Relaxed structures: P63/mmc Pt2B(10-10) on F-43m BeS(110)

3 cells of Pt2B(10-10) on 5 of BeS(110), with [1-210] along [1-11]; the film is strained by −3.8% and −3.9% in the plane and +6.5% along its normal. The learned potential PET-MAD placed the film on the substrate, for up to three pairs of terminations. DFT then relaxed up to 6 Å on each side of the interface, with the rest of the substrate held and the rest of the film rigid, and the same atoms of each slab alone.

The interface (30 B, 55 Be, 60 Pt and 55 S atoms), relaxed in r2SCAN+rVV10:
200
Lattice="-6.8798 4.8647 0 -3.4399 -9.7294 0 0 0 44.8" pbc="T T F"
S -5.162 -6.14 6.905
S -8.602 -1.275 6.905
S -5.162 -1.275 6.905
S -1.722 -1.275 6.905
S -5.162 3.59 6.905
Be -6.882 -5.204 7.397
Be -3.442 -5.204 7.397
Be -6.882 -0.339 7.397
Be -3.442 -0.339 7.397
Be -6.882 4.526 7.397
S -3.438 -8.509 8.713
Be -5.158 -7.295 8.656
S -6.878 -3.645 8.713
S -3.438 -3.645 8.713
Be -8.598 -2.43 8.656
Be -5.158 -2.43 8.656
Be -1.718 -2.43 8.656
S -6.878 1.22 8.713
S -3.438 1.22 8.713
Be -5.158 2.434 8.656
S -5.159 -6.088 10.411
Be -6.879 -4.868 10.442
Be -3.439 -4.868 10.442
S -8.599 -1.223 10.411
S -5.159 -1.223 10.411
S -1.72 -1.223 10.411
Be -6.879 -0.004 10.442
Be -3.439 -0.004 10.442
S -5.159 3.641 10.411
Be -6.879 4.861 10.442
S -3.44 -8.513 12.135
Be -5.16 -7.297 12.135
S -6.88 -3.648 12.135
S -3.44 -3.649 12.135
Be -8.6 -2.432 12.135
Be -5.16 -2.432 12.135
Be -1.72 -2.432 12.135
S -6.88 1.216 12.135
S -3.44 1.216 12.135
Be -5.16 2.432 12.135
S -5.16 -6.081 13.855
Be -6.88 -4.865 13.855
Be -3.44 -4.865 13.855
S -8.6 -1.216 13.855
S -5.16 -1.216 13.855
S -1.72 -1.216 13.855
Be -6.88 0 13.855
Be -3.44 0 13.855
Be 0 0 13.855
S -5.16 3.648 13.855
S -3.44 -8.513 15.575
Be -5.16 -7.297 15.575
S -6.88 -3.648 15.575
S -3.44 -3.649 15.575
Be -8.6 -2.432 15.575
Be -5.16 -2.432 15.575
Be -1.72 -2.432 15.575
S -6.88 1.216 15.575
S -3.44 1.216 15.575
Be -5.16 2.432 15.575
S -5.16 -6.081 17.295
Be -6.88 -4.865 17.295
Be -3.44 -4.865 17.295
S -8.6 -1.216 17.295
S -5.16 -1.216 17.295
S -1.72 -1.216 17.295
Be -6.88 0 17.295
Be -3.44 0 17.295
Be 0 0 17.295
S -5.16 3.649 17.295
S -3.44 -8.513 19.015
Be -5.16 -7.297 19.015
S -6.88 -3.648 19.015
S -3.44 -3.649 19.015
Be -8.6 -2.432 19.015
Be -5.16 -2.432 19.015
Be -1.72 -2.432 19.015
S -6.88 1.216 19.015
S -3.44 1.216 19.015
Be -5.16 2.432 19.015
S -8.6 -6.071 20.712
Be -6.875 -4.879 20.716
Be -3.423 -4.872 20.746
S -8.586 -1.224 20.72
S -5.156 -1.224 20.733
S -1.721 -1.21 20.732
Be -6.874 -0.004 20.728
Be -3.44 0.006 20.745
Be -0.003 -0.001 20.717
S -5.151 -6.088 20.759
S -3.417 -8.482 22.446
Be -5.131 -2.493 22.424
Be -1.713 -2.474 22.426
Be -8.57 -2.424 22.448
S -6.865 1.238 22.423
Be -5.161 2.435 22.415
Be -5.152 -7.325 22.483
S -6.88 -3.675 22.461
S -3.421 -3.656 22.461
S -3.444 1.247 22.466
Be -6.909 -5.079 23.94
Be -6.866 4.685 23.884
S -5.165 -1.24 24.045
S -1.733 -1.146 24.049
S -8.601 -1.198 24.091
Be -6.852 -0.033 24.067
Be -3.494 -0.013 24.144
S -5.105 -6.021 24.196
S -5.194 3.574 24.173
Be -3.306 -4.748 24.271
B -5.138 -6.441 26.086
Pt -5.952 1.969 26.075
Pt -7.622 -0.262 26.22
Pt -3.032 -3.604 26.313
Pt -5.295 -1.933 26.293
Pt -1.426 -1.318 26.37
Pt -3.728 0.364 26.377
B -9.706 -3.167 26.644
B -7.411 -4.83 26.741
Pt -4.782 -8.313 26.924
Pt -5.44 -4.58 27.089
B -3.399 -1.603 27.139
B -5.73 0.159 27.143
B -7.828 1.611 27.124
Pt -7.001 -6.757 27.212
Pt -7.786 -2.879 27.15
Pt -3.243 -6.139 27.297
Pt -9.351 -5.102 27.297
Pt -4.184 -2.671 28.846
Pt -6.435 -1.057 28.831
Pt -7.206 2.769 28.848
B -3.991 -7.253 28.944
B -6.234 -5.612 28.936
Pt -1.863 -4.29 28.9
Pt -2.577 -0.458 28.914
Pt -4.919 1.16 28.939
B -8.538 -3.979 28.998
Pt -3.612 -9.128 29.918
Pt -5.877 -7.524 29.897
Pt -8.172 -5.907 29.934
Pt -4.334 -5.326 29.948
Pt -6.614 -3.719 29.918
B -2.23 -2.389 29.882
Pt -8.914 -2.084 29.925
B -4.541 -0.762 29.879
B -6.84 0.839 29.879
B -5.111 -6.427 31.627
B -7.405 -4.806 31.627
Pt -3.012 -3.48 31.58
B -9.698 -3.184 31.627
Pt -5.305 -1.858 31.58
Pt -1.47 -1.271 31.58
Pt -7.599 -0.237 31.58
Pt -3.764 0.35 31.58
Pt -6.057 1.972 31.58
Pt -4.732 -8.344 32.617
Pt -7.026 -6.723 32.617
Pt -3.192 -6.134 32.616
Pt -9.319 -5.101 32.617
Pt -5.486 -4.513 32.616
Pt -7.779 -2.891 32.616
B -3.39 -1.564 32.572
B -5.683 0.058 32.572
B -7.976 1.68 32.572
B -3.964 -7.245 34.323
B -6.258 -5.623 34.323
Pt -1.866 -4.28 34.28
B -8.551 -4.002 34.323
Pt -4.159 -2.658 34.28
Pt -6.452 -1.037 34.28
Pt -2.613 -0.467 34.282
Pt -4.906 1.155 34.282
Pt -7.199 2.776 34.282
Pt -3.59 -9.148 35.286
Pt -5.883 -7.526 35.286
Pt -8.176 -5.905 35.286
Pt -4.334 -5.33 35.269
Pt -6.627 -3.708 35.269
B -2.241 -2.375 35.266
Pt -8.92 -2.087 35.269
B -4.534 -0.753 35.266
B -6.828 0.868 35.266
B -5.108 -6.443 37.118
B -7.401 -4.821 37.118
Pt -3.035 -3.509 37.061
B -9.694 -3.199 37.118
Pt -5.328 -1.888 37.061
Pt -1.445 -1.256 37.074
Pt -7.622 -0.266 37.061
Pt -3.739 0.365 37.074
Pt -6.032 1.987 37.074
B -3.386 -1.574 37.569
B -5.679 0.047 37.569
B -7.973 1.669 37.569
Pt -4.751 -8.371 37.882
Pt -7.044 -6.749 37.882
Pt -3.167 -6.129 37.865
Pt -9.338 -5.128 37.882
Pt -5.46 -4.508 37.865
Pt -7.754 -2.886 37.865

The strained slab of P63/mmc Pt2B(10-10) alone (30 B and 60 Pt atoms), relaxed in r2SCAN+rVV10:
90
Lattice="-6.8798 4.8647 0 -3.4399 -9.7294 0 0 0 25.6" pbc="T T F"
Pt -1.322 -1.115 6.887
Pt -3.615 0.506 6.888
Pt -5.907 2.127 6.888
B -5.035 -6.361 7.434
B -7.328 -4.74 7.435
Pt -2.937 -3.386 7.406
B -9.621 -3.119 7.434
Pt -5.23 -1.764 7.405
Pt -7.523 -0.143 7.405
B -3.202 -1.337 7.724
B -5.495 0.285 7.724
B -7.789 1.907 7.722
Pt -4.687 -8.296 7.914
Pt -6.981 -6.675 7.915
Pt -9.274 -5.054 7.92
Pt -3.109 -6.077 8.036
Pt -5.403 -4.455 8.037
Pt -7.696 -2.834 8.033
Pt -2.59 -0.469 9.581
Pt -4.883 1.152 9.581
Pt -7.177 2.773 9.58
B -3.954 -7.258 9.79
B -6.247 -5.636 9.791
B -8.539 -4.014 9.791
Pt -1.858 -4.288 9.896
Pt -4.15 -2.666 9.895
Pt -6.444 -1.045 9.895
Pt -3.59 -9.165 10.732
Pt -5.883 -7.544 10.731
Pt -8.177 -5.922 10.732
B -2.163 -2.293 10.682
B -4.456 -0.671 10.682
B -6.749 0.95 10.682
Pt -4.327 -5.363 10.759
Pt -6.62 -3.741 10.758
Pt -8.913 -2.12 10.758
Pt -2.996 -3.483 12.411
Pt -5.289 -1.861 12.411
Pt -1.454 -1.274 12.41
Pt -7.582 -0.24 12.411
Pt -3.748 0.348 12.41
Pt -6.041 1.969 12.41
B -5.095 -6.43 12.457
B -7.388 -4.809 12.457
B -9.682 -3.187 12.457
Pt -4.716 -8.347 13.448
Pt -7.009 -6.725 13.448
Pt -3.176 -6.137 13.447
Pt -9.303 -5.104 13.448
Pt -5.469 -4.516 13.447
Pt -7.763 -2.894 13.447
B -3.374 -1.566 13.403
B -5.667 0.055 13.403
B -7.96 1.677 13.403
Pt -1.85 -4.283 15.111
Pt -4.143 -2.661 15.111
Pt -6.436 -1.04 15.111
Pt -2.597 -0.47 15.113
Pt -4.89 1.152 15.113
Pt -7.183 2.773 15.113
B -3.948 -7.248 15.154
B -6.241 -5.626 15.154
B -8.535 -4.005 15.154
Pt -3.574 -9.151 16.116
Pt -5.867 -7.529 16.116
Pt -8.16 -5.908 16.116
Pt -4.317 -5.333 16.099
Pt -6.611 -3.711 16.099
B -2.225 -2.378 16.096
Pt -8.904 -2.09 16.099
B -4.518 -0.756 16.096
B -6.811 0.865 16.096
B -5.091 -6.446 17.949
B -7.385 -4.824 17.949
Pt -3.019 -3.512 17.892
B -9.678 -3.202 17.949
Pt -5.312 -1.891 17.892
Pt -1.429 -1.259 17.905
Pt -7.605 -0.269 17.892
Pt -3.722 0.362 17.905
Pt -6.016 1.984 17.905
B -3.37 -1.577 18.4
B -5.663 0.045 18.4
B -7.957 1.666 18.4
Pt -4.735 -8.374 18.713
Pt -7.028 -6.752 18.713
Pt -3.151 -6.132 18.696
Pt -9.322 -5.13 18.713
Pt -5.444 -4.511 18.696
Pt -7.737 -2.889 18.696
